Relaxed structures from a DFT study of an adlayer of Cp on Ru/Si-terminated CsCl-type RuSi(110)

They can include metastable forms and reference structures, such as a clean host or a free molecule. Learned potentials proposed many of the starting structures, and made any amorphous part.

A slab (C30H30Ru56Si56), relaxed in rev-vdW-DF2 with the first 56 atoms held:
172
Lattice="14.3579 0 0 -4.786 11.8446 0 0 0 25" pbc="T T F"
Si 3.59 0 6
Si 10.768 0 6
Ru 1.196 0.846 6
Ru 8.375 0.846 6
Si 5.982 1.692 6
Si 13.161 1.692 6
Ru 3.59 2.538 6
Ru 10.768 2.538 6
Si 1.196 3.384 6
Si 8.375 3.384 6
Ru -1.196 4.23 6
Ru 5.982 4.23 6
Si 3.59 5.076 6
Si 10.768 5.076 6
Ru 1.196 5.922 6
Ru 8.375 5.922 6
Si -1.196 6.768 6
Si 5.982 6.768 6
Ru 3.59 7.614 6
Ru 10.768 7.614 6
Si 1.197 8.46 6
Si 8.375 8.46 6
Ru -1.196 9.306 6
Ru 5.982 9.306 6
Si -3.59 10.152 6
Si 3.59 10.152 6
Ru 1.197 10.999 6
Ru 8.375 10.999 6
Si 0 0 8.072
Si 7.179 0 8.072
Ru 4.786 0.846 8.072
Ru 11.965 0.846 8.072
Si 2.393 1.692 8.072
Si 9.572 1.692 8.072
Ru 0 2.538 8.072
Ru 7.179 2.538 8.072
Si 4.786 3.384 8.072
Si 11.965 3.384 8.072
Ru 2.393 4.23 8.072
Ru 9.572 4.23 8.072
Si 0 5.076 8.072
Si 7.179 5.076 8.072
Ru -2.393 5.922 8.072
Ru 4.786 5.922 8.072
Si 2.393 6.768 8.072
Si 9.572 6.768 8.072
Ru 0 7.614 8.072
Ru 7.179 7.614 8.072
Si -2.393 8.46 8.072
Si 4.786 8.46 8.072
Ru 2.393 9.306 8.072
Ru 9.572 9.306 8.072
Si 0 10.152 8.072
Si 7.179 10.152 8.072
Ru -2.393 10.999 8.072
Ru 4.786 10.999 8.072
Ru 1.211 0.84 10.105
Ru 8.399 0.811 10.134
Ru 3.613 2.514 10.119
Ru 10.806 2.469 10.136
Ru -1.16 4.181 10.121
Ru 5.947 4.275 10.097
Si 10.774 5.081 10.105
Ru 1.225 5.884 10.14
Ru 8.338 5.982 10.084
Ru 3.573 7.631 10.116
Ru 10.742 7.667 10.077
Ru -1.211 9.34 10.108
Ru 5.969 9.305 10.121
Ru 1.195 10.999 10.12
Ru 8.366 10.979 10.111
Si 5.986 1.691 10.17
Si 1.199 3.376 10.238
Si 8.357 3.397 10.152
Si 3.597 5.084 10.202
Si -1.182 6.75 10.169
Si 5.994 6.772 10.223
Si 1.182 8.445 10.181
Si 8.382 8.463 10.205
Si -3.618 10.18 10.24
Si 3.588 10.157 10.21
Si -1.211 11.83 10.222
Si 5.993 11.84 10.236
Si 13.186 1.661 10.261
Ru 9.591 4.286 12.012
Ru 11.906 5.915 12.05
Si 2.399 1.599 12.112
Ru 7.13 2.569 12.083
Si 4.796 3.439 12.134
Ru -0.006 7.635 12.127
Si -2.379 8.366 12.098
Si 7.242 10.124 12.134
Si 11.969 3.41 12.212
Ru 2.461 4.148 12.25
Si 2.403 6.734 12.173
Si 9.55 6.751 12.213
Si 4.732 8.522 12.151
Ru 2.325 9.267 12.234
Si -0.03 10.195 12.156
Si 2.412 11.827 12.165
Ru 4.837 0.83 12.251
Ru 11.972 0.771 12.286
Si 9.506 1.835 12.298
Ru 0.076 2.522 12.282
Ru 4.791 6.027 12.25
Ru 7.142 7.636 12.259
Ru 9.62 9.276 12.268
Ru -2.435 10.945 12.288
Ru 4.822 10.978 12.264
Si -0.157 5.16 12.427
Si 7.297 5.005 12.485
Si 14.302 0.057 12.768
C 9.617 1.558 14.22
C 9.164 0.128 14.299
C 11.105 1.485 14.346
C 0.218 4.871 14.306
C 1.721 4.87 14.33
C 11.511 0.135 14.435
H 3.991 1.642 14.425
C 1.02 2.64 14.43
C -0.153 3.422 14.396
C 2.196 3.538 14.401
C 7.014 5.343 14.381
C 5.511 5.436 14.397
C 5.119 6.792 14.4
C 7.467 6.774 14.396
C 6.34 7.627 14.403
H -0.25 8.258 14.405
C 10.538 9.048 14.38
C -2.599 9.883 14.385
H 1.532 10.256 14.41
C 5.514 11.131 14.403
C 4.972 1.16 14.515
C 1.84 9.2 14.457
C 9.415 9.904 14.474
C -2.982 11.24 14.487
H 6.274 3.021 14.562
C -4.483 11.337 14.583
H 11.67 2.325 14.737
H 2.279 5.731 14.696
H 10.56 7.998 14.672
H -1.635 9.496 14.707
H 3.392 11.715 14.685
H -1.096 3.106 14.832
H 4.884 4.63 14.775
H 8.45 7.056 14.773
H 4.165 7.167 14.766
C 0.755 8.277 14.845
H 6.353 8.636 14.805
H 2.461 0.155 14.905
H 1.069 1.652 14.872
H 9.096 2.286 14.85
H 3.147 3.255 14.853
H 8.448 9.577 14.855
H 5.492 10.152 14.871
H 7.633 11.659 14.932
C 6.078 2.027 14.951
H -0.292 5.555 14.991
H 7.487 4.672 15.11
C 5.028 0.019 15.423
C 2.877 8.967 15.449
H -0.462 11.037 15.442
H 14.29 0.041 15.465
H 3.794 9.543 15.531
C 6.728 1.428 16.01
C 1.141 7.575 15.97
C 6.077 0.185 16.303
C 2.455 8.005 16.346
H 7.587 1.828 16.549
H 0.552 6.833 16.507
H 1.578 11.331 17.087
H 3.009 7.651 17.215

A slab (C30H30Ru56Si56), relaxed in rev-vdW-DF2 with the first 56 atoms held:
172
Lattice="14.3579 0 0 -4.786 11.8446 0 0 0 25" pbc="T T F"
Si 3.59 0 6
Si 10.768 0 6
Ru 1.196 0.846 6
Ru 8.375 0.846 6
Si 5.982 1.692 6
Si 13.161 1.692 6
Ru 3.59 2.538 6
Ru 10.768 2.538 6
Si 1.196 3.384 6
Si 8.375 3.384 6
Ru -1.196 4.23 6
Ru 5.982 4.23 6
Si 3.59 5.076 6
Si 10.768 5.076 6
Ru 1.196 5.922 6
Ru 8.375 5.922 6
Si -1.196 6.768 6
Si 5.982 6.768 6
Ru 3.59 7.614 6
Ru 10.768 7.614 6
Si 1.197 8.46 6
Si 8.375 8.46 6
Ru -1.196 9.306 6
Ru 5.982 9.306 6
Si -3.59 10.152 6
Si 3.59 10.152 6
Ru 1.197 10.999 6
Ru 8.375 10.999 6
Si 0 0 8.072
Si 7.179 0 8.072
Ru 4.786 0.846 8.072
Ru 11.965 0.846 8.072
Si 2.393 1.692 8.072
Si 9.572 1.692 8.072
Ru 0 2.538 8.072
Ru 7.179 2.538 8.072
Si 4.786 3.384 8.072
Si 11.965 3.384 8.072
Ru 2.393 4.23 8.072
Ru 9.572 4.23 8.072
Si 0 5.076 8.072
Si 7.179 5.076 8.072
Ru -2.393 5.922 8.072
Ru 4.786 5.922 8.072
Si 2.393 6.768 8.072
Si 9.572 6.768 8.072
Ru 0 7.614 8.072
Ru 7.179 7.614 8.072
Si -2.393 8.46 8.072
Si 4.786 8.46 8.072
Ru 2.393 9.306 8.072
Ru 9.572 9.306 8.072
Si 0 10.152 8.072
Si 7.179 10.152 8.072
Ru -2.393 10.999 8.072
Ru 4.786 10.999 8.072
Ru 8.408 0.802 10.131
Ru 1.21 0.859 10.121
Ru 3.617 2.524 10.12
Ru 10.79 2.478 10.147
Si 8.365 3.396 10.143
Ru -1.212 4.221 10.117
Ru 5.951 4.284 10.108
Ru 1.234 5.879 10.103
Ru 8.346 5.97 10.092
Ru 3.603 7.597 10.085
Ru 10.778 7.595 10.115
Si 1.194 8.457 10.129
Ru -1.23 9.342 10.1
Ru 5.974 9.311 10.11
Ru 1.159 11.043 10.098
Ru 8.374 10.991 10.105
Si 5.98 1.689 10.16
Si 1.192 3.4 10.24
Si 3.596 5.092 10.206
Si 10.774 5.082 10.17
Si -1.168 6.736 10.208
Si 5.99 6.772 10.22
Si 8.381 8.461 10.193
Si -3.609 10.179 10.234
Si 3.579 10.151 10.175
Si -1.205 11.82 10.243
Si 6 11.84 10.235
Si 13.198 1.671 10.256
Si 2.415 1.613 12.109
Ru 7.133 2.549 12.067
Si 12.003 3.369 12.127
Ru 9.548 4.269 12.06
Ru 0.054 7.643 12.082
Si -2.321 8.39 12.111
Si 4.715 8.523 12.124
Ru 2.338 9.305 12.076
Si 7.24 10.121 12.124
Si 4.803 3.41 12.151
Ru 2.468 4.175 12.241
Si 2.37 6.772 12.232
Si 9.54 6.778 12.173
Ru 7.136 7.633 12.245
Ru 9.603 9.28 12.231
Si 2.388 11.794 12.168
Ru 4.816 0.839 12.258
Ru 11.981 0.784 12.29
Si 9.49 1.791 12.276
Ru 0.067 2.595 12.3
Ru 11.927 5.915 12.259
Ru 4.771 6.038 12.253
Si 0.013 10.149 12.299
Ru -2.434 10.933 12.285
Ru 4.845 10.972 12.257
Si 7.211 4.986 12.464
Si -0.013 5.229 12.62
Si -0.036 0.086 12.744
C 9.592 1.562 14.208
C 9.155 0.127 14.282
C 11.086 1.504 14.338
C 10.432 9.028 14.331
C 11.502 0.156 14.435
C 1.161 2.576 14.421
C 2.354 3.445 14.383
H 12.434 4.719 14.427
C 1.908 4.789 14.399
C 6.945 5.347 14.361
C 5.441 5.474 14.383
C 5.08 6.844 14.397
C 7.429 6.773 14.369
C 6.321 7.649 14.387
C -2.667 9.8 14.366
C 9.357 9.94 14.426
C 5.507 11.139 14.399
C 4.96 0.937 14.533
H 3.916 1.273 14.529
C 0.006 3.38 14.486
C 0.414 4.832 14.472
C 11.74 5.558 14.525
C -2.975 11.172 14.489
H 9.859 4.287 14.63
H 10.399 7.989 14.64
C -4.474 11.347 14.559
H 11.642 2.349 14.738
H 2.515 5.625 14.743
H -1.724 9.343 14.667
H 3.382 11.694 14.65
H 1.205 1.565 14.803
H 9.056 2.27 14.849
H 3.321 3.11 14.755
H 4.803 4.689 14.785
H 8.415 7.024 14.755
H 4.136 7.24 14.774
H 6.36 8.657 14.788
H 8.373 9.653 14.793
H 2.503 0.03 14.947
H 5.963 2.954 14.852
H 5.468 10.169 14.89
H 7.621 11.695 14.948
H -0.916 3.04 14.954
C 10.433 5.122 15.043
C 5.933 1.894 15.088
H 7.401 4.677 15.103
H -0.121 10.613 15.131
C 0.44 11.537 15.249
H -0.005 5.459 15.265
H 14.304 0.058 15.439
H -1.228 7.122 15.402
C -2.173 6.584 15.472
C 6.705 1.254 16.03
C 1.489 11.727 16.119
C 10.134 5.839 16.177
C 11.229 6.741 16.445
H 7.508 1.7 16.617
H 9.243 5.731 16.796
H 1.914 10.973 16.782
H 11.275 7.437 17.284

A slab (C30H30Ru56Si56), relaxed in rev-vdW-DF2 with the first 56 atoms held:
172
Lattice="14.3579 0 0 -4.786 11.8446 0 0 0 25" pbc="T T F"
Si 3.59 0 6
Si 10.768 0 6
Ru 1.196 0.846 6
Ru 8.375 0.846 6
Si 5.982 1.692 6
Si 13.161 1.692 6
Ru 3.59 2.538 6
Ru 10.768 2.538 6
Si 1.196 3.384 6
Si 8.375 3.384 6
Ru -1.196 4.23 6
Ru 5.982 4.23 6
Si 3.59 5.076 6
Si 10.768 5.076 6
Ru 1.196 5.922 6
Ru 8.375 5.922 6
Si -1.196 6.768 6
Si 5.982 6.768 6
Ru 3.59 7.614 6
Ru 10.768 7.614 6
Si 1.197 8.46 6
Si 8.375 8.46 6
Ru -1.196 9.306 6
Ru 5.982 9.306 6
Si -3.59 10.152 6
Si 3.59 10.152 6
Ru 1.197 10.999 6
Ru 8.375 10.999 6
Si 0 0 8.072
Si 7.179 0 8.072
Ru 4.786 0.846 8.072
Ru 11.965 0.846 8.072
Si 2.393 1.692 8.072
Si 9.572 1.692 8.072
Ru 0 2.538 8.072
Ru 7.179 2.538 8.072
Si 4.786 3.384 8.072
Si 11.965 3.384 8.072
Ru 2.393 4.23 8.072
Ru 9.572 4.23 8.072
Si 0 5.076 8.072
Si 7.179 5.076 8.072
Ru -2.393 5.922 8.072
Ru 4.786 5.922 8.072
Si 2.393 6.768 8.072
Si 9.572 6.768 8.072
Ru 0 7.614 8.072
Ru 7.179 7.614 8.072
Si -2.393 8.46 8.072
Si 4.786 8.46 8.072
Ru 2.393 9.306 8.072
Ru 9.572 9.306 8.072
Si 0 10.152 8.072
Si 7.179 10.152 8.072
Ru -2.393 10.999 8.072
Ru 4.786 10.999 8.072
Ru 1.165 0.848 10.105
Ru 8.402 0.802 10.107
Ru 3.584 2.533 10.117
Ru 10.805 2.451 10.12
Si 8.363 3.366 10.136
Ru -1.179 4.193 10.072
Ru 5.95 4.262 10.134
Si 10.799 5.089 10.097
Ru 1.193 5.923 10.108
Ru 8.301 5.968 10.125
Ru 3.603 7.631 10.103
Ru 10.741 7.617 10.059
Ru -1.199 9.323 10.136
Ru 5.998 9.308 10.103
Ru 1.181 11.02 10.135
Ru 8.393 10.962 10.123
Si 5.954 1.678 10.175
Si 13.16 1.703 10.194
Si 1.205 3.365 10.234
Si 3.549 5.095 10.237
Si -1.189 6.816 10.184
Si 5.954 6.761 10.236
Si 8.369 8.433 10.195
Si 1.235 8.459 10.237
Si -3.596 10.11 10.228
Si 3.605 10.161 10.192
Si 5.998 11.84 10.227
Si 3.531 0.027 10.269
Ru 9.638 4.254 11.987
Si -0.01 0.118 12.116
Ru 7.173 2.493 12.073
Si 4.731 3.413 12.112
Si -0.037 5.18 12.084
Ru -2.384 5.912 12.053
Si 4.737 8.5 12.123
Si 7.233 10.087 12.135
Si -0.082 10.229 12.128
Ru -0.059 2.638 12.25
Si 11.939 3.403 12.205
Si 9.624 6.73 12.181
Ru 9.58 9.173 12.231
Ru 2.425 9.358 12.234
Si 2.424 11.834 12.166
Ru 12.029 0.749 12.266
Ru 4.785 0.853 12.294
Ru 2.33 4.188 12.289
Si 7.298 4.975 12.294
Ru 4.754 5.941 12.271
Ru 7.047 7.643 12.284
Ru 0.087 7.701 12.26
Ru -2.558 10.998 12.271
Ru 4.888 10.995 12.254
Si 9.533 1.819 12.367
Si -2.318 8.334 12.568
Si 2.395 1.609 12.716
Si 2.451 6.694 12.715
C 7.121 5.204 14.215
C 9.361 0.057 14.336
C 9.781 1.505 14.267
C 11.28 1.456 14.328
H 6.95 2.645 14.329
C 0.035 3.532 14.349
C 5.626 5.189 14.312
C 7.479 6.652 14.314
C 0.401 8.907 14.345
C 1.673 9.64 14.334
C 11.711 0.108 14.407
C 0.421 2.175 14.428
H 4.351 2.165 14.445
C 1.258 4.35 14.376
C 5.142 6.514 14.418
C 6.303 7.432 14.414
C 10.279 8.552 14.407
C -2.612 8.75 14.443
C 2.712 8.682 14.413
C 9.599 9.79 14.409
C -2.457 10.242 14.439
C -3.732 10.836 14.427
C 5.725 11.085 14.404
C 1.926 2.068 14.544
C 2.381 3.504 14.492
C 2.127 7.296 14.533
C 0.636 7.522 14.46
C 5.084 1.375 14.615
H 11.856 2.297 14.712
H -0.931 3.934 14.655
H 5.11 4.314 14.7
H 1.24 5.362 14.744
H 8.421 6.952 14.747
H 9.877 7.599 14.723
H -0.502 9.386 14.684
H 1.72 10.671 14.679
H 3.605 11.617 14.734
H -0.261 1.418 14.808
H 3.709 8.919 14.784
H 8.58 9.921 14.763
H 5.73 10.085 14.832
H -1.583 10.767 14.802
H -3.92 11.842 14.772
C 6.451 1.836 14.88
H 7.671 4.519 14.873
H -0.092 6.842 14.902
H 4.223 6.765 14.93
H 6.273 8.4 14.911
H 7.858 11.649 14.877
H 9.291 2.202 14.957
H 3.304 3.834 14.965
H -2.074 8.17 15.205
H 2.306 1.492 15.399
H 2.457 6.736 15.423
C 4.782 0.486 15.728
H 3.806 0.075 15.969
C 6.929 1.22 16.02
C 5.886 0.389 16.548
H 7.909 1.357 16.474
H 1.163 11.658 17.472

A slab (C35H35Ru56Si56), relaxed in rev-vdW-DF2 with the first 56 atoms held:
182
Lattice="14.3579 0 0 -4.786 11.8446 0 0 0 25" pbc="T T F"
Si 3.59 0 6
Si 10.768 0 6
Ru 1.196 0.846 6
Ru 8.375 0.846 6
Si 5.982 1.692 6
Si 13.161 1.692 6
Ru 3.59 2.538 6
Ru 10.768 2.538 6
Si 1.196 3.384 6
Si 8.375 3.384 6
Ru -1.196 4.23 6
Ru 5.982 4.23 6
Si 3.59 5.076 6
Si 10.768 5.076 6
Ru 1.196 5.922 6
Ru 8.375 5.922 6
Si -1.196 6.768 6
Si 5.982 6.768 6
Ru 3.59 7.614 6
Ru 10.768 7.614 6
Si 1.197 8.46 6
Si 8.375 8.46 6
Ru -1.196 9.306 6
Ru 5.982 9.306 6
Si -3.59 10.152 6
Si 3.59 10.152 6
Ru 1.197 10.999 6
Ru 8.375 10.999 6
Si 0 0 8.072
Si 7.179 0 8.072
Ru 4.786 0.846 8.072
Ru 11.965 0.846 8.072
Si 2.393 1.692 8.072
Si 9.572 1.692 8.072
Ru 0 2.538 8.072
Ru 7.179 2.538 8.072
Si 4.786 3.384 8.072
Si 11.965 3.384 8.072
Ru 2.393 4.23 8.072
Ru 9.572 4.23 8.072
Si 0 5.076 8.072
Si 7.179 5.076 8.072
Ru -2.393 5.922 8.072
Ru 4.786 5.922 8.072
Si 2.393 6.768 8.072
Si 9.572 6.768 8.072
Ru 0 7.614 8.072
Ru 7.179 7.614 8.072
Si -2.393 8.46 8.072
Si 4.786 8.46 8.072
Ru 2.393 9.306 8.072
Ru 9.572 9.306 8.072
Si 0 10.152 8.072
Si 7.179 10.152 8.072
Ru -2.393 10.999 8.072
Ru 4.786 10.999 8.072
Ru 1.212 0.848 10.117
Ru 8.405 0.805 10.13
Ru 3.623 2.516 10.117
Ru 10.789 2.487 10.135
Si 8.37 3.397 10.143
Ru -1.199 4.23 10.131
Ru 5.956 4.288 10.105
Ru 1.222 5.891 10.129
Ru 8.347 5.971 10.101
Ru 3.571 7.635 10.112
Ru 10.776 7.61 10.114
Ru -1.209 9.323 10.118
Ru 5.968 9.311 10.114
Ru 1.192 11 10.121
Ru 8.368 10.99 10.108
Si 10.783 0 10.225
Si 5.987 1.688 10.157
Si 13.195 1.669 10.242
Si 1.198 3.391 10.231
Si 3.596 5.089 10.192
Si 10.774 5.084 10.164
Si -1.172 6.747 10.215
Si 5.989 6.78 10.212
Si 1.18 8.441 10.178
Si 8.379 8.467 10.19
Si -3.614 10.177 10.231
Si 3.591 10.157 10.202
Si -1.208 11.825 10.22
Si 2.413 1.603 12.104
Ru 7.134 2.557 12.067
Si 4.802 3.424 12.127
Si 11.996 3.356 12.114
Ru 9.56 4.263 12.065
Si -2.368 8.385 12.13
Si 4.735 8.522 12.146
Si 7.231 10.126 12.123
Ru 2.475 4.161 12.23
Ru 11.901 5.923 12.249
Ru 4.779 6.034 12.237
Si 2.4 6.74 12.174
Si 9.534 6.79 12.166
Ru 0.021 7.622 12.158
Ru 7.132 7.644 12.243
Ru 2.336 9.283 12.223
Ru 9.598 9.296 12.239
Si -0.022 10.195 12.157
Si 2.41 11.826 12.16
Ru 4.835 0.828 12.254
Ru 11.968 0.797 12.277
Si 9.484 1.797 12.302
Ru 0.071 2.565 12.277
Ru -2.429 10.927 12.284
Ru 4.839 10.981 12.263
Si 7.232 4.998 12.42
Si -0.078 5.172 12.542
Si 14.303 0.081 12.729
C 9.596 1.549 14.229
C 9.188 0.107 14.305
C 11.091 1.523 14.339
C 6.995 5.331 14.322
C 7.448 6.766 14.349
C 10.446 9.06 14.341
C 11.537 0.186 14.423
H 3.987 1.557 14.426
C 1.175 2.588 14.415
C -0.01 3.349 14.446
C 2.337 3.496 14.377
H 12.406 4.683 14.404
C 0.35 4.81 14.397
C 1.845 4.823 14.355
C 5.492 5.423 14.354
C 5.098 6.778 14.377
C 6.319 7.615 14.38
H -0.202 8.342 14.403
C 1.9 9.221 14.447
C -2.657 9.843 14.368
C 9.363 9.963 14.434
H 1.598 10.279 14.402
C 5.563 11.146 14.398
C 4.981 1.104 14.523
H 9.85 4.099 14.484
C 11.661 5.476 14.505
C -2.981 11.215 14.467
C -4.48 11.375 14.547
H 6.249 2.989 14.59
H 11.632 2.381 14.732
H 4.876 4.615 14.746
H 2.408 5.685 14.711
H 8.425 7.036 14.745
H 10.426 8.022 14.66
H -1.719 9.416 14.72
H 3.426 11.668 14.699
H 1.248 1.584 14.808
H 3.303 3.209 14.79
H 4.151 7.148 14.766
C 0.808 8.31 14.831
H 6.333 8.613 14.808
H 8.382 9.67 14.807
H 2.491 0.089 14.91
H 9.055 2.243 14.879
H -0.921 2.985 14.917
C 10.354 4.958 14.94
H 5.577 10.168 14.869
H 7.664 11.74 14.93
C 6.06 1.993 14.981
H 7.471 4.658 15.046
H -0.108 5.442 15.162
H 14.304 0.096 15.422
C 2.936 8.977 15.437
H -0.428 10.963 15.429
C 0.26 11.804 15.427
C -2.353 6.483 15.506
H -1.435 7.062 15.523
H 3.861 9.54 15.518
C 6.708 1.403 16.045
C 1.188 7.598 15.955
C 9.962 5.619 16.082
C 6.077 0.144 16.323
C 2.504 8.017 16.33
C 10.992 6.561 16.435
H 0.593 6.868 16.501
H 7.55 1.818 16.599
H 9.048 5.449 16.65
H 1.578 11.295 17.113
H 3.054 7.653 17.198
H 10.968 7.223 17.301

A slab (C35H35Ru56Si56), relaxed in rev-vdW-DF2 with the first 56 atoms held:
182
Lattice="14.3579 0 0 -4.786 11.8446 0 0 0 25" pbc="T T F"
Si 3.59 0 6
Si 10.768 0 6
Ru 1.196 0.846 6
Ru 8.375 0.846 6
Si 5.982 1.692 6
Si 13.161 1.692 6
Ru 3.59 2.538 6
Ru 10.768 2.538 6
Si 1.196 3.384 6
Si 8.375 3.384 6
Ru -1.196 4.23 6
Ru 5.982 4.23 6
Si 3.59 5.076 6
Si 10.768 5.076 6
Ru 1.196 5.922 6
Ru 8.375 5.922 6
Si -1.196 6.768 6
Si 5.982 6.768 6
Ru 3.59 7.614 6
Ru 10.768 7.614 6
Si 1.197 8.46 6
Si 8.375 8.46 6
Ru -1.196 9.306 6
Ru 5.982 9.306 6
Si -3.59 10.152 6
Si 3.59 10.152 6
Ru 1.197 10.999 6
Ru 8.375 10.999 6
Si 0 0 8.072
Si 7.179 0 8.072
Ru 4.786 0.846 8.072
Ru 11.965 0.846 8.072
Si 2.393 1.692 8.072
Si 9.572 1.692 8.072
Ru 0 2.538 8.072
Ru 7.179 2.538 8.072
Si 4.786 3.384 8.072
Si 11.965 3.384 8.072
Ru 2.393 4.23 8.072
Ru 9.572 4.23 8.072
Si 0 5.076 8.072
Si 7.179 5.076 8.072
Ru -2.393 5.922 8.072
Ru 4.786 5.922 8.072
Si 2.393 6.768 8.072
Si 9.572 6.768 8.072
Ru 0 7.614 8.072
Ru 7.179 7.614 8.072
Si -2.393 8.46 8.072
Si 4.786 8.46 8.072
Ru 2.393 9.306 8.072
Ru 9.572 9.306 8.072
Si 0 10.152 8.072
Si 7.179 10.152 8.072
Ru -2.393 10.999 8.072
Ru 4.786 10.999 8.072
Ru 1.213 0.846 10.13
Ru 8.412 0.795 10.114
Si 5.972 1.69 10.149
Ru 3.618 2.516 10.127
Ru 10.786 2.491 10.126
Si 8.379 3.4 10.125
Ru -1.201 4.224 10.121
Ru 5.946 4.297 10.115
Ru 1.221 5.9 10.114
Ru 8.345 5.969 10.102
Ru 3.566 7.641 10.115
Ru 10.781 7.602 10.114
Ru -1.205 9.315 10.119
Ru 5.965 9.312 10.114
Ru 1.181 11.005 10.118
Ru 8.366 10.994 10.117
Si 10.777 0 10.222
Si 13.189 1.669 10.239
Si 1.189 3.388 10.233
Si 3.59 5.084 10.197
Si 10.779 5.082 10.164
Si -1.167 6.74 10.224
Si 5.981 6.779 10.213
Si 1.179 8.439 10.185
Si 8.376 8.463 10.188
Si 3.588 10.15 10.197
Si -3.613 10.173 10.23
Si -1.211 11.83 10.231
Ru 7.159 2.552 12.025
Si 2.441 1.599 12.141
Si 12 3.358 12.113
Ru 9.565 4.262 12.063
Si -2.367 8.376 12.133
Si 7.223 10.122 12.121
Si -0.035 10.198 12.146
Si 2.433 11.829 12.104
Si 4.791 3.398 12.175
Ru 2.444 4.171 12.223
Ru 4.762 6.03 12.237
Si 2.389 6.736 12.18
Si 9.539 6.782 12.162
Ru 0.032 7.608 12.175
Ru 7.121 7.641 12.24
Si 4.724 8.517 12.15
Ru 2.316 9.297 12.229
Ru 9.592 9.278 12.23
Ru 11.935 0.807 12.277
Ru 4.843 0.854 12.282
Si 9.488 1.799 12.328
Ru 0.056 2.557 12.274
Ru 11.915 5.913 12.255
Ru -2.43 10.909 12.281
Ru 4.831 10.974 12.269
Si 7.224 4.996 12.388
Si -0.05 5.166 12.601
Si 14.275 0.072 12.69
C 9.166 0.088 14.326
C 9.557 1.532 14.265
C 6.983 5.319 14.295
C 5.481 5.42 14.341
C 7.448 6.752 14.33
C 10.426 9.046 14.339
H 6.314 0.161 14.399
C 11.511 0.179 14.425
C 11.054 1.514 14.362
C 1.152 2.52 14.395
C 2.33 3.404 14.367
H 9.864 4.052 14.444
C 1.864 4.739 14.389
H 12.416 4.668 14.415
C 0.364 4.755 14.445
C 5.098 6.778 14.38
C 6.324 7.608 14.377
H -0.291 8.311 14.403
C -2.686 9.844 14.368
C 9.33 9.937 14.41
H 1.413 10.305 14.432
C 5.545 11.13 14.402
C -3.033 11.212 14.438
H 6.665 2.749 14.542
C -0.019 3.3 14.453
C 11.659 5.45 14.505
C 1.777 9.272 14.453
C -4.53 11.354 14.509
C 5.462 0.833 14.552
H 11.597 2.375 14.744
H 3.306 3.062 14.713
H 4.868 4.606 14.717
H 2.45 5.587 14.741
H 8.427 7.009 14.729
H 10.414 8.01 14.665
H -1.745 9.442 14.739
H 3.416 11.626 14.726
H 2.435 0.109 14.845
H 1.215 1.517 14.787
H 4.154 7.152 14.773
C 0.733 8.29 14.799
H 6.349 8.602 14.816
H 8.352 9.636 14.786
H 9.018 2.214 14.933
H -0.934 2.942 14.923
C 10.349 4.916 14.912
H 5.564 10.151 14.871
H 7.646 11.735 14.916
C 5.872 2.167 15.016
H 7.456 4.641 15.015
H -0.084 5.367 15.23
H 14.252 0.08 15.381
C 2.835 9.036 15.422
C -2.384 6.452 15.521
H 3.741 9.626 15.514
C 4.531 0.361 15.574
H -1.469 7.035 15.564
H -0.63 11.187 15.637
C 1.163 7.551 15.889
C 9.93 5.562 16.053
C 5.178 2.482 16.159
C 2.461 8.011 16.267
C 10.944 6.511 16.432
H 0.609 6.777 16.416
C 4.347 1.353 16.507
H 9.008 5.376 16.604
H 5.255 3.406 16.734
H 3.041 7.627 17.106
H 10.899 7.162 17.306
H 3.718 1.29 17.395
